Relaxed structures from a DFT study of the gas-phase abstraction GaF3 + SiH3 → GaF2 + SiH3F

They can include metastable forms and fragments. Learned potentials proposed many of the starting structures.

The products' complex (3 F, 1 Ga, 3 H and 1 Si atoms, doublet), relaxed in ωB97X-D3(BJ):
8
pbc="F F F"
Ga 0.012 -1.041 -1.891
F -1.102 -0.164 -0.19
F 1.271 -1.312 -0.652
F 0.196 0.511 -2.719
Si -0.231 0.384 1.109
H 0.169 -0.786 1.909
H 0.891 1.184 0.593
H -1.207 1.223 1.84

The reactants' complex (3 F, 1 Ga, 3 H and 1 Si atoms, doublet), relaxed in ωB97X-D3(BJ):
8
pbc="F F F"
Ga 0.291 -0.243 -1.342
F -1.311 -0.751 -1.834
F 1.505 -1.473 -1.049
F 0.822 1.369 -1.773
Si -0.274 0.231 1.252
H -0.752 -1.081 1.738
H 1.026 0.663 1.81
H -1.307 1.286 1.197
